Relaxed structures from a DFT study of Ta on Al's site in Al7BN8 (Cm)

They can include metastable forms and reference structures, such as a clean host or a free molecule. Learned potentials proposed many of the starting structures, and made any amorphous part.

A periodic cell (Al41B6N48Ta, charge -3, atomic moments summing to 1.8 μB), relaxed in r2SCAN:
96
Lattice="9.7657 0 0.0055 4.8829 -9.1373 0.0027 -0.0177 0 -10.5579" pbc="T T T"
Al 9.701 -6.069 -10.516
N 12.876 -6.093 -10.528
N 7.993 -3.063 -10.509
Al 9.859 -3.067 -10.54
Al 4.875 -3.045 -10.548
N 5.4 -7.635 -9.683
Al 2.471 -1.476 -9.72
N 10.353 -1.509 -9.676
N 10.337 -7.635 -9.622
Al 12.243 -7.588 -9.634
Al 7.388 -4.658 -9.57
Al 2.489 -4.603 -9.635
N 10.393 -4.576 -9.632
N 5.468 -4.534 -9.638
Al 7.371 -1.564 -9.643
N 5.501 -1.548 -9.629
Ta 7.577 -7.528 -9.46
Al 4.963 -7.579 -7.899
Al 4.977 -4.564 -7.855
Al 9.732 -4.628 -7.885
Al 9.792 -1.569 -7.899
N 3.017 -1.465 -7.882
Al 4.94 -1.47 -7.851
Al 9.797 -7.577 -7.787
N 12.799 -7.464 -7.786
N 3.052 -4.695 -7.793
N 7.9 -1.576 -7.808
N 7.857 -4.235 -7.713
B 2.317 -0.061 -7.529
N 7.973 -7.965 -7.389
Al 7.43 -6.087 -7.131
N 0.796 -0.044 -7.102
Al 12.266 -9.1 -6.962
N 5.545 -6.083 -6.997
N 10.635 -6.07 -6.98
B 12.238 -6.071 -6.991
Al 2.477 -3.062 -6.997
N 10.403 -3.072 -7.024
N 5.668 -2.995 -7.008
B 7.333 -2.977 -6.996
N 10.43 -9.128 -6.937
N 12.79 -6.075 -5.388
N 7.878 -2.981 -5.398
Al 4.916 -6.074 -5.291
Al 9.903 -6.076 -5.252
N 8.034 -6.045 -5.303
N 3.131 -3.04 -5.264
Al 5.01 -3.011 -5.261
Al 9.768 -3.048 -5.299
Al 0.217 0.001 -5.293
Al 9.757 -9.122 -5.189
N 12.959 -9.115 -5.25
N 3.118 -0.022 -4.809
N 5.52 -7.57 -4.381
Al 12.308 -7.625 -4.365
Al 7.417 -7.535 -4.351
N 5.507 -4.564 -4.379
Al 7.391 -4.552 -4.435
Al 2.516 -4.539 -4.371
N 10.409 -4.529 -4.358
N 10.383 -1.563 -4.361
Al 7.42 -1.467 -4.354
N 10.448 -7.593 -4.341
Al 2.505 -1.593 -4.278
N 5.563 -1.511 -4.336
Al 4.981 -7.61 -2.601
Al 9.838 -7.576 -2.584
N 7.938 -4.603 -2.63
Al 9.84 -4.578 -2.583
Al 4.971 -4.545 -2.596
Al 4.951 -1.538 -2.587
Al 9.853 -1.519 -2.582
N 12.834 -7.74 -2.518
N 7.924 -7.388 -2.522
N 3.06 -4.473 -2.533
N 3.035 -1.757 -2.474
N 7.945 -1.383 -2.502
N 5.567 -9.132 -1.755
Al 7.415 -9.12 -1.799
N 10.609 -9.13 -1.764
N 5.691 -6.068 -1.776
B 7.375 -6.051 -1.775
N 10.444 -6.083 -1.698
Al 12.277 -6.096 -1.697
Al 7.399 -3.054 -1.691
N 10.588 -3.053 -1.729
B 2.478 -3.047 -1.695
N 5.555 -3.039 -1.71
B 7.36 -0.002 -1.737
N 7.894 -5.905 -0.372
N 2.993 -3.08 -0.124
N 3.212 -0.113 -0.136
N 7.865 -0.004 -0.134
Al 4.894 -9.132 -0.03
Al 5.033 -6.08 0.004
Al 5.04 -0.03 -0.016

A periodic cell (Al41B6N48Ta, charge +2), relaxed in HSE06:
96
Lattice="9.7657 0 0.0055 4.8829 -9.1373 0.0027 -0.0177 0 -10.5579" pbc="T T T"
Al 9.888 -3.043 -10.551
N 12.888 -6.095 -10.548
Ta 7.444 -7.573 -9.702
N 10.373 -7.586 -9.69
Al 12.267 -7.587 -9.662
N 5.489 -7.639 -9.638
Al 2.488 -4.611 -9.645
N 10.369 -4.582 -9.634
N 5.5 -4.548 -9.646
Al 7.373 -4.46 -9.629
Al 2.467 -1.552 -9.634
N 5.469 -1.559 -9.632
Al 7.358 -1.552 -9.646
N 10.366 -1.489 -9.636
N 8.089 -7.319 -7.981
Al 9.945 -7.548 -7.881
Al 4.957 -4.577 -7.863
Al 9.827 -4.551 -7.857
Al 9.791 -1.572 -7.868
Al 4.95 -7.619 -7.806
N 12.812 -7.503 -7.812
N 3.05 -4.718 -7.809
N 7.907 -4.337 -7.793
N 7.894 -1.629 -7.806
Al 4.951 -1.505 -7.848
N 2.993 -1.415 -7.751
N 10.395 -9.105 -7.023
Al 12.243 -9.133 -6.986
N 5.549 -6.096 -7.001
N 10.637 -6.054 -7.011
B 12.234 -6.067 -6.981
Al 7.378 -5.944 -6.971
Al 2.485 -3.125 -6.964
N 5.692 -3.035 -7.024
B 7.33 -3.014 -7.009
N 10.42 -3.05 -6.995
N 0.839 -0.067 -6.993
B 2.309 -0.409 -6.789
N 12.747 -6.1 -5.409
N 7.849 -3.037 -5.414
N 2.942 -0.079 -5.435
Al 4.876 -6.094 -5.281
N 8.019 -6.094 -5.269
Al 9.899 -6.092 -5.267
N 3.131 -3.074 -5.257
Al 5.01 -3.056 -5.268
Al 9.746 -3.054 -5.28
Al 4.869 -0.016 -5.306
N 7.999 -0.005 -5.269
Al 0.092 -0.018 -5.227
N 10.354 -7.654 -4.384
Al 12.244 -7.654 -4.38
N 5.492 -7.601 -4.375
Al 7.362 -7.591 -4.408
Al 2.491 -4.557 -4.366
N 5.495 -4.6 -4.37
Al 7.373 -4.594 -4.386
N 10.377 -4.547 -4.369
N 5.482 -1.502 -4.379
Al 7.363 -1.494 -4.377
Al 2.48 -1.624 -4.334
N 10.371 -1.563 -4.349
Al 4.957 -7.629 -2.599
Al 9.841 -7.606 -2.605
N 7.915 -4.697 -2.552
Al 9.842 -4.579 -2.601
Al 4.954 -4.547 -2.6
Al 4.966 -1.546 -2.601
Al 9.831 -1.521 -2.579
N 12.805 -7.755 -2.533
N 7.916 -7.493 -2.547
N 3.038 -4.438 -2.519
N 3.045 -1.679 -2.519
N 7.918 -1.385 -2.53
N 5.717 -6.088 -1.76
N 10.436 -6.092 -1.75
B 7.333 -6.049 -1.828
Al 2.502 -0.031 -1.775
N 5.716 -0.005 -1.775
B 7.345 -0.005 -1.764
Al 12.274 -6.1 -1.727
B 2.454 -3.07 -1.732
N 10.596 -3.052 -1.74
N 5.547 -3.047 -1.722
Al 7.383 -3.039 -1.72
N 0.67 0 -1.719
N 7.9 -6.004 -0.224
N 2.981 -3.062 -0.119
N 7.851 -0.003 -0.137
Al 9.846 -6.052 -0.035
Al 4.992 -6.045 -0.021
Al 4.882 -3.051 -0.013
N 8.032 -3.02 0.004
N 3.186 -0.067 -0.011
Al 5.115 -0.027 -0.017
Al 9.731 -0.038 -0.029

A periodic cell (Al41B6N48Ta, charge +1, net moment 1 μB), relaxed in HSE06:
96
Lattice="9.7657 0 0.0055 4.8829 -9.1373 0.0027 -0.0177 0 -10.5579" pbc="T T T"
N 12.875 -6.1 -10.53
N 8.018 -3.038 -10.538
Al 9.893 -3.036 -10.537
N 5.491 -7.612 -9.619
Ta 7.474 -7.588 -9.597
N 10.299 -7.594 -9.634
Al 12.226 -7.58 -9.635
Al 2.485 -4.605 -9.638
N 10.37 -4.581 -9.629
N 5.497 -4.546 -9.636
Al 7.382 -4.509 -9.63
N 5.499 -1.564 -9.629
Al 7.378 -1.563 -9.631
Al 2.489 -1.54 -9.638
N 10.378 -1.48 -9.632
Al 4.957 -4.583 -7.853
Al 9.828 -4.56 -7.851
Al 4.953 -1.52 -7.851
Al 4.92 -7.608 -7.808
Al 9.866 -7.617 -7.813
N 12.781 -7.495 -7.798
N 3.035 -4.715 -7.796
N 7.912 -4.415 -7.782
N 7.918 -1.657 -7.793
Al 9.834 -1.544 -7.845
N 3.03 -1.41 -7.794
N 7.922 -7.822 -7.66
N 5.549 -6.097 -6.994
Al 7.389 -6.065 -6.962
N 10.591 -6.083 -7.003
B 12.217 -6.08 -6.984
Al 2.496 -3.065 -6.977
N 10.425 -3.053 -6.991
N 5.706 -3.048 -7.015
B 7.336 -3.041 -6.991
N 0.815 -0.014 -7.005
N 5.54 -0.009 -6.988
Al 7.378 -0.016 -6.973
B 2.444 -0.055 -6.939
N 12.742 -6.097 -5.407
N 7.857 -3.044 -5.407
N 2.968 -0.036 -5.381
Al 4.877 -6.094 -5.274
N 3.135 -3.058 -5.258
Al 9.757 -3.051 -5.276
Al 5.012 -3.049 -5.261
Al 4.873 -0.013 -5.271
N 8.017 -0.004 -5.254
N 8.02 -6.093 -5.249
Al 9.896 -6.091 -5.245
Al 0.124 -0.013 -5.246
Al 12.257 -7.653 -4.369
N 5.494 -7.595 -4.361
Al 7.374 -7.592 -4.377
N 10.375 -7.645 -4.36
N 5.492 -4.596 -4.364
Al 7.371 -4.595 -4.38
Al 2.495 -4.543 -4.369
N 10.381 -4.544 -4.355
Al 2.488 -1.584 -4.361
N 5.498 -1.506 -4.359
Al 7.378 -1.493 -4.365
N 10.373 -1.559 -4.345
Al 4.958 -7.627 -2.587
Al 9.842 -7.602 -2.585
Al 9.841 -4.578 -2.584
Al 4.954 -4.549 -2.591
Al 4.963 -1.545 -2.588
Al 9.843 -1.514 -2.571
N 12.807 -7.752 -2.518
N 7.918 -7.49 -2.532
N 7.916 -4.69 -2.548
N 3.038 -4.44 -2.518
N 3.042 -1.673 -2.519
N 7.927 -1.384 -2.514
N 5.701 -6.086 -1.753
B 7.334 -6.06 -1.794
Al 2.505 -0.02 -1.752
N 5.726 -0.002 -1.762
B 7.348 -0.001 -1.751
N 5.552 -9.132 -1.701
N 10.43 -6.092 -1.718
Al 12.269 -6.096 -1.71
B 2.459 -3.06 -1.729
N 5.55 -3.047 -1.714
Al 7.389 -3.043 -1.706
N 10.598 -3.048 -1.731
N 7.867 -6.026 -0.249
N 12.732 -9.13 -0.108
N 2.989 -3.062 -0.125
Al 4.994 -6.054 -0.003
Al 9.789 -6.053 -0.007
Al 4.891 -3.051 -0.002
N 3.213 -0.057 -0.017
Al 5.109 -0.036 -0.006
Al 9.744 -0.01 -0.001

A periodic cell (Al41B6N48Ta), relaxed in HSE06:
96
Lattice="9.7657 0 0.0055 4.8829 -9.1373 0.0027 -0.0177 0 -10.5579" pbc="T T T"
Al 5.09 -0.025 -10.554
Al 9.743 -6.058 -10.538
N 12.888 -6.096 -10.525
Al 4.897 -3.055 -10.549
N 8.02 -3.075 -10.514
Al 9.892 -3.04 -10.528
N 5.482 -7.608 -9.616
N 10.333 -7.596 -9.631
Al 12.239 -7.579 -9.625
Ta 7.443 -7.537 -9.556
Al 2.493 -4.601 -9.629
Al 7.439 -4.614 -9.568
N 10.38 -4.575 -9.622
N 5.518 -4.549 -9.63
N 5.504 -1.558 -9.625
Al 7.385 -1.583 -9.62
Al 2.506 -1.522 -9.638
N 10.388 -1.479 -9.63
Al 4.931 -7.603 -7.793
Al 9.827 -7.592 -7.824
N 12.795 -7.479 -7.786
N 3.049 -4.714 -7.79
Al 4.98 -4.568 -7.85
Al 9.802 -4.556 -7.847
N 7.922 -1.605 -7.787
Al 4.954 -1.507 -7.845
Al 9.832 -1.542 -7.841
N 3.035 -1.445 -7.795
N 7.904 -4.274 -7.711
N 7.904 -7.92 -7.628
Al 7.444 -6.05 -7.095
N 10.421 -9.124 -6.986
Al 12.258 -9.126 -6.964
N 5.575 -6.089 -7.004
N 10.604 -6.075 -7.002
B 12.229 -6.077 -6.988
Al 2.502 -3.075 -6.972
N 5.702 -3.019 -7.001
B 7.352 -3.002 -6.974
N 10.431 -3.05 -6.983
N 0.809 -0.025 -6.997
B 2.451 -0.08 -6.945
N 12.761 -6.092 -5.403
N 7.864 -3.007 -5.376
N 2.972 -0.057 -5.372
Al 4.902 -6.086 -5.288
N 8.023 -6.087 -5.311
Al 9.895 -6.086 -5.255
Al 5.014 -3.036 -5.256
Al 9.76 -3.045 -5.268
Al 4.874 -0.004 -5.271
N 12.898 -9.132 -5.238
N 3.136 -3.057 -5.246
Al 0.124 -0.015 -5.244
N 5.501 -7.593 -4.371
Al 7.385 -7.588 -4.424
N 10.384 -7.634 -4.359
Al 12.265 -7.64 -4.365
N 5.501 -4.588 -4.371
Al 7.384 -4.591 -4.416
Al 2.502 -4.546 -4.365
N 10.389 -4.544 -4.352
Al 2.493 -1.582 -4.345
N 10.379 -1.555 -4.332
N 5.498 -1.494 -4.345
Al 7.38 -1.482 -4.342
Al 4.964 -7.625 -2.596
Al 9.844 -7.598 -2.585
N 7.924 -7.502 -2.581
N 7.921 -4.691 -2.583
Al 9.842 -4.582 -2.58
Al 4.962 -4.549 -2.598
Al 4.968 -1.541 -2.572
Al 9.848 -1.513 -2.56
N 12.812 -7.749 -2.513
N 3.044 -4.44 -2.514
N 3.045 -1.671 -2.502
N 7.932 -1.387 -2.491
N 10.616 -9.135 -1.751
N 5.698 -6.088 -1.771
B 7.347 -6.076 -1.823
N 5.561 -9.125 -1.7
N 10.431 -6.092 -1.703
Al 12.271 -6.095 -1.7
B 2.47 -3.055 -1.716
N 5.559 -3.051 -1.712
Al 7.4 -3.069 -1.689
N 10.604 -3.047 -1.724
Al 2.52 -0.001 -1.741
B 7.355 -0.005 -1.737
N 7.86 -6.041 -0.345
N 12.744 -9.136 -0.104
N 3.004 -3.058 -0.121
Al 5.008 -6.042 -0.01
N 3.225 -0.017 -0.003
Al 9.751 -0.013 0

A periodic cell (Al41B6N48Ta, charge -1, net moment 1 μB), relaxed in HSE06:
96
Lattice="9.7657 0 0.0055 4.8829 -9.1373 0.0027 -0.0177 0 -10.5579" pbc="T T T"
Al -0.013 -0.009 -10.552
Al 5.036 -0.042 -10.553
Al 5.012 -6.079 -10.531
N 12.887 -6.11 -10.519
Al 9.754 -6.046 -10.531
Al 4.886 -3.059 -10.544
N 8.004 -3.096 -10.5
Al 9.877 -3.053 -10.521
N 5.48 -7.64 -9.619
N 10.313 -7.614 -9.633
Al 12.234 -7.597 -9.626
Al 2.507 -4.607 -9.626
N 10.402 -4.572 -9.619
N 5.487 -4.545 -9.624
N 5.498 -1.562 -9.619
Al 7.38 -1.59 -9.617
Al 2.485 -1.522 -9.646
N 10.369 -1.501 -9.625
Ta 7.566 -7.467 -9.502
Al 7.412 -4.661 -9.534
Al 9.77 -4.578 -7.858
Al 4.954 -7.595 -7.823
Al 9.828 -7.574 -7.81
N 12.794 -7.478 -7.783
N 3.047 -4.716 -7.781
Al 4.975 -4.567 -7.84
N 7.916 -1.588 -7.781
N 3.026 -1.457 -7.793
Al 4.942 -1.5 -7.842
Al 9.826 -1.542 -7.838
N 7.885 -4.229 -7.687
N 7.932 -7.944 -7.585
Al 7.426 -6.033 -7.138
N 10.422 -9.119 -6.978
Al 12.26 -9.116 -6.959
N 5.554 -6.083 -6.982
N 10.62 -6.072 -6.99
B 12.232 -6.078 -6.987
Al 2.489 -3.083 -6.973
N 10.417 -3.062 -6.984
N 5.687 -3.006 -6.991
B 7.343 -2.982 -6.965
N 0.808 -0.027 -6.989
B 2.449 -0.088 -6.937
N 12.757 -6.096 -5.385
N 7.856 -2.996 -5.363
N 2.968 -0.069 -5.355
Al 4.893 -6.089 -5.278
N 8.016 -6.085 -5.325
Al 9.887 -6.086 -5.256
Al 9.75 -3.047 -5.27
Al 4.869 -0.005 -5.266
N 12.892 -9.131 -5.227
N 3.126 -3.063 -5.243
Al 5.003 -3.035 -5.25
Al 0.12 -0.012 -5.242
N 5.499 -7.594 -4.363
Al 7.383 -7.588 -4.429
N 10.378 -7.635 -4.353
Al 12.259 -7.639 -4.353
Al 2.497 -4.552 -4.359
N 5.494 -4.587 -4.362
Al 7.377 -4.591 -4.425
N 10.383 -4.545 -4.35
Al 2.482 -1.59 -4.339
N 10.368 -1.559 -4.331
N 5.491 -1.494 -4.337
Al 7.373 -1.481 -4.33
Al 4.964 -7.627 -2.585
Al 9.837 -7.602 -2.576
N 7.921 -7.51 -2.588
N 7.918 -4.687 -2.597
Al 4.962 -4.558 -2.584
Al 9.837 -4.587 -2.578
Al 4.956 -1.545 -2.566
Al 9.837 -1.522 -2.556
N 12.81 -7.754 -2.508
N 3.043 -4.449 -2.512
N 3.035 -1.686 -2.511
N 7.923 -1.397 -2.483
N 5.701 -6.091 -1.759
B 7.356 -6.077 -1.819
N 10.441 -6.094 -1.706
Al 12.279 -6.101 -1.692
B 2.467 -3.06 -1.708
N 5.553 -3.054 -1.708
Al 7.395 -3.081 -1.678
N 10.595 -3.055 -1.721
N 0.665 0 -1.712
Al 2.505 -0.011 -1.736
N 5.725 -0.004 -1.744
B 7.351 -0.017 -1.714
N 7.908 -6.02 -0.377
N 2.998 -3.068 -0.125
N 7.862 -0.013 -0.111
N 3.182 -0.077 -0.034

A periodic cell (Al41B6N48Ta, charge -2), relaxed in HSE06:
96
Lattice="9.7657 0 0.0055 4.8829 -9.1373 0.0027 -0.0177 0 -10.5579" pbc="T T T"
Al 5.002 -0.043 -10.553
Al 5.038 -6.095 -10.501
N 12.895 -6.116 -10.519
Al 9.775 -6.034 -10.521
N 7.991 -3.123 -10.488
Al 9.865 -3.062 -10.517
Al 4.874 -3.048 -10.544
Al 0.002 -0.007 -10.549
Al 2.47 -1.517 -9.653
N 5.48 -7.657 -9.625
N 10.324 -7.627 -9.643
Al 12.243 -7.605 -9.627
Al 2.529 -4.606 -9.627
N 10.432 -4.561 -9.62
N 5.444 -4.524 -9.621
N 5.497 -1.556 -9.618
Al 7.379 -1.599 -9.618
N 10.356 -1.512 -9.625
Ta 7.657 -7.414 -9.48
Al 7.372 -4.718 -9.492
Al 9.743 -4.605 -7.876
Al 4.984 -7.58 -7.845
Al 9.83 -7.552 -7.812
N 12.802 -7.473 -7.779
N 3.05 -4.716 -7.773
Al 4.97 -4.562 -7.831
N 7.915 -1.57 -7.779
N 3.022 -1.471 -7.795
Al 4.937 -1.489 -7.843
Al 9.825 -1.544 -7.837
N 7.876 -4.189 -7.672
N 7.963 -7.978 -7.58
Al 7.395 -6.022 -7.209
N 10.429 -9.111 -6.976
Al 12.264 -9.102 -6.958
N 5.528 -6.072 -6.957
N 10.642 -6.069 -6.981
B 12.238 -6.077 -6.985
Al 2.48 -3.091 -6.976
N 10.408 -3.074 -6.991
N 5.678 -2.991 -6.983
B 7.339 -2.962 -6.961
N 0.813 -0.027 -6.988
B 2.455 -0.091 -6.941
N 8.009 -6.085 -5.355
N 12.756 -6.096 -5.364
N 7.852 -2.986 -5.354
Al 4.885 -6.088 -5.264
Al 9.88 -6.085 -5.265
Al 9.744 -3.05 -5.278
N 2.968 -0.076 -5.349
Al 4.867 -0.001 -5.269
N 12.891 -9.128 -5.22
N 3.118 -3.067 -5.243
Al 4.997 -3.033 -5.246
Al 0.12 -0.008 -5.245
N 5.5 -7.594 -4.358
Al 7.385 -7.584 -4.443
N 10.374 -7.633 -4.352
Al 2.492 -4.553 -4.354
N 5.492 -4.582 -4.355
Al 7.375 -4.594 -4.443
N 10.378 -4.544 -4.351
Al 12.256 -7.637 -4.345
Al 2.476 -1.593 -4.34
N 10.362 -1.56 -4.335
N 5.488 -1.49 -4.334
Al 7.37 -1.478 -4.324
Al 4.969 -7.624 -2.577
Al 9.836 -7.6 -2.571
N 7.923 -7.513 -2.604
N 7.919 -4.683 -2.615
Al 4.966 -4.56 -2.574
Al 9.835 -4.59 -2.578
Al 4.95 -1.542 -2.564
Al 9.831 -1.525 -2.557
N 12.814 -7.755 -2.505
N 3.047 -4.451 -2.512
N 3.031 -1.692 -2.521
N 7.918 -1.403 -2.479
B 7.373 -6.078 -1.821
N 5.71 -6.089 -1.75
N 10.456 -6.092 -1.711
Al 12.289 -6.102 -1.688
B 2.465 -3.058 -1.704
Al 7.394 -3.092 -1.67
N 10.588 -3.057 -1.722
N 5.552 -3.049 -1.707
N 0.66 -0.006 -1.722
Al 2.498 -0.013 -1.737
N 5.722 -0.004 -1.741
B 7.352 -0.023 -1.7
N 7.958 -6.022 -0.413
N 2.994 -3.064 -0.136
N 3.156 -0.111 -0.055
N 7.868 -0.024 -0.116

A periodic cell (Al41B6N48Ta, charge -3, net moment 1 μB), relaxed in HSE06:
96
Lattice="9.7657 0 0.0055 4.8829 -9.1373 0.0027 -0.0177 0 -10.5579" pbc="T T T"
Al 5.011 -6.066 -10.55
Al 9.702 -6.063 -10.522
N 12.872 -6.085 -10.525
N 7.991 -3.099 -10.51
Al 9.861 -3.067 -10.542
Al 4.862 -3.033 -10.544
N 5.426 -7.609 -9.657
N 10.321 -1.512 -9.679
Al 2.449 -1.374 -9.671
N 10.318 -7.624 -9.624
Al 12.234 -7.581 -9.637
Al 7.396 -4.697 -9.56
Al 2.491 -4.578 -9.637
N 10.386 -4.579 -9.628
N 5.472 -4.53 -9.636
Al 7.386 -1.585 -9.642
N 5.518 -1.545 -9.631
Ta 7.572 -7.6 -9.406
Al 4.922 -7.593 -7.877
Al 4.974 -4.567 -7.853
Al 9.753 -4.591 -7.873
Al 9.788 -1.557 -7.892
N 3.049 -1.52 -7.885
Al 4.941 -1.486 -7.852
Al 9.824 -7.582 -7.78
N 12.77 -7.462 -7.787
N 3.045 -4.711 -7.788
N 7.892 -1.59 -7.799
N 7.872 -4.228 -7.705
B 2.276 -0.05 -7.738
N 7.983 -7.975 -7.462
Al 7.44 -6.055 -7.144
N 0.765 -0.036 -7.102
Al 12.264 -9.112 -6.955
N 5.553 -6.091 -7.006
N 10.627 -6.061 -6.987
B 12.233 -6.066 -6.998
Al 2.491 -3.059 -6.994
N 10.414 -3.058 -7.015
N 5.685 -3.006 -7.004
B 7.339 -2.977 -6.992
N 10.425 -9.132 -6.933
N 12.785 -6.076 -5.401
N 7.88 -2.983 -5.395
Al 4.915 -6.075 -5.297
Al 9.901 -6.076 -5.256
N 8.029 -6.05 -5.319
N 3.135 -3.046 -5.256
Al 5.016 -3.014 -5.26
Al 9.77 -3.042 -5.293
Al 0.224 -0.003 -5.297
Al 9.753 -9.126 -5.185
N 12.958 -9.118 -5.245
N 3.121 -0.018 -4.779
N 5.512 -7.57 -4.38
Al 12.31 -7.625 -4.367
Al 7.408 -7.53 -4.355
N 5.508 -4.57 -4.377
Al 7.394 -4.555 -4.429
Al 2.518 -4.543 -4.368
N 10.405 -4.532 -4.359
N 10.381 -1.562 -4.35
N 10.449 -7.59 -4.345
Al 2.505 -1.598 -4.275
N 5.565 -1.514 -4.334
Al 7.424 -1.468 -4.346
Al 4.979 -7.611 -2.6
Al 9.836 -7.576 -2.59
N 7.939 -4.611 -2.619
Al 9.841 -4.572 -2.584
Al 4.97 -4.546 -2.594
Al 4.95 -1.538 -2.587
Al 9.857 -1.513 -2.569
N 12.833 -7.742 -2.513
N 7.918 -7.379 -2.535
N 3.059 -4.473 -2.529
N 3.031 -1.76 -2.467
N 7.947 -1.375 -2.489
Al 7.422 -9.115 -1.818
N 10.627 -9.127 -1.776
N 5.692 -6.072 -1.771
B 7.365 -6.087 -1.77
N 5.573 -9.124 -1.739
N 10.438 -6.081 -1.696
Al 12.276 -6.094 -1.697
Al 7.397 -3.057 -1.688
N 10.594 -3.052 -1.728
B 2.478 -3.032 -1.677
N 5.553 -3.038 -1.708
B 7.366 0 -1.74
N 7.869 -6.004 -0.357
N 3.253 -0.053 -0.164
N 12.745 -9.136 -0.131
N 2.978 -3.044 -0.124
Al 4.894 -9.121 -0.011
Al 5.081 -0.034 -0.027

A periodic cell (Al41B6N48Ta, charge -4), relaxed in HSE06:
96
Lattice="9.7657 0 0.0055 4.8829 -9.1373 0.0027 -0.0177 0 -10.5579" pbc="T T T"
Al 4.871 -9.128 -10.551
Al 5.024 -6.085 -10.524
N 7.965 -3.122 -10.471
Al 4.859 -3.042 -10.548
Al 9.839 -3.042 -10.515
Al 4.971 -0.046 -10.547
N 10.312 -7.619 -9.661
Al 12.242 -7.597 -9.697
Al 2.524 -4.593 -9.695
N 5.485 -7.639 -9.629
N 10.42 -4.55 -9.64
N 5.44 -4.521 -9.623
N 5.478 -1.553 -9.603
Al 7.361 -1.601 -9.59
Al 2.451 -1.489 -9.623
N 10.337 -1.495 -9.61
Ta 7.658 -7.378 -9.481
Al 7.364 -4.711 -9.484
Al 4.972 -7.562 -7.85
N 12.795 -7.48 -7.862
N 3.04 -4.687 -7.853
Al 9.736 -4.591 -7.891
Al 9.822 -7.55 -7.827
Al 4.955 -4.562 -7.834
N 3.012 -1.457 -7.766
Al 4.928 -1.482 -7.827
Al 9.815 -1.531 -7.823
N 7.868 -4.176 -7.663
N 7.905 -1.562 -7.749
N 7.955 -7.971 -7.59
Al 7.383 -6.016 -7.194
B 12.233 -6.063 -7.059
N 10.428 -9.1 -6.977
N 10.611 -6.057 -7.031
Al 2.479 -3.109 -6.96
N 10.405 -3.065 -6.991
N 5.667 -2.986 -6.976
N 0.804 -0.015 -6.984
Al 12.266 -9.06 -6.945
N 5.517 -6.063 -6.939
B 7.343 -2.947 -6.942
B 2.462 -0.083 -6.931
N 12.72 -6.084 -5.595
N 8.023 -6.074 -5.356
Al 9.769 -9.118 -5.255
Al 9.91 -6.076 -5.276
Al 9.763 -3.052 -5.265
N 7.861 -2.966 -5.348
N 2.98 -0.075 -5.346
Al 4.993 -9.13 -5.234
N 12.885 -9.069 -5.199
Al 4.821 -6.08 -5.223
N 3.11 -3.103 -5.22
Al 4.984 -3.029 -5.236
N 5.519 -7.598 -4.364
Al 7.392 -7.574 -4.435
N 10.394 -7.616 -4.356
N 5.508 -4.56 -4.361
Al 7.38 -4.585 -4.432
N 10.399 -4.544 -4.355
Al 12.323 -7.485 -4.264
Al 2.556 -4.684 -4.273
Al 2.478 -1.605 -4.33
N 5.485 -1.483 -4.332
N 10.358 -1.55 -4.333
Al 7.371 -1.442 -4.312
Al 4.865 -7.56 -2.601
Al 9.873 -7.603 -2.573
N 7.946 -7.49 -2.598
N 7.94 -4.687 -2.61
Al 4.867 -4.608 -2.596
Al 9.869 -4.571 -2.581
Al 4.928 -1.556 -2.558
Al 9.808 -1.494 -2.551
N 3.015 -1.6 -2.513
N 7.902 -1.471 -2.471
N 12.747 -7.973 -2.398
N 2.982 -4.216 -2.405
Al 12.359 -6.092 -1.897
B 7.386 -6.071 -1.823
N 5.518 -9.098 -1.726
Al 7.357 -9.093 -1.728
N 5.748 -6.082 -1.737
N 10.488 -6.084 -1.737
N 5.528 -3.077 -1.712
Al 7.372 -3.127 -1.669
B 2.454 -2.976 -1.681
N 10.549 -3.003 -1.702
B 7.338 -0.081 -1.679
N 5.681 -0.045 -1.718
N 7.983 -6.018 -0.408
N 12.907 -6.105 -0.05
N 2.983 -2.998 -0.091
N 7.857 -0.068 -0.074
Al 9.823 -6.027 -0.006
N 3.122 -0.078 -0.031
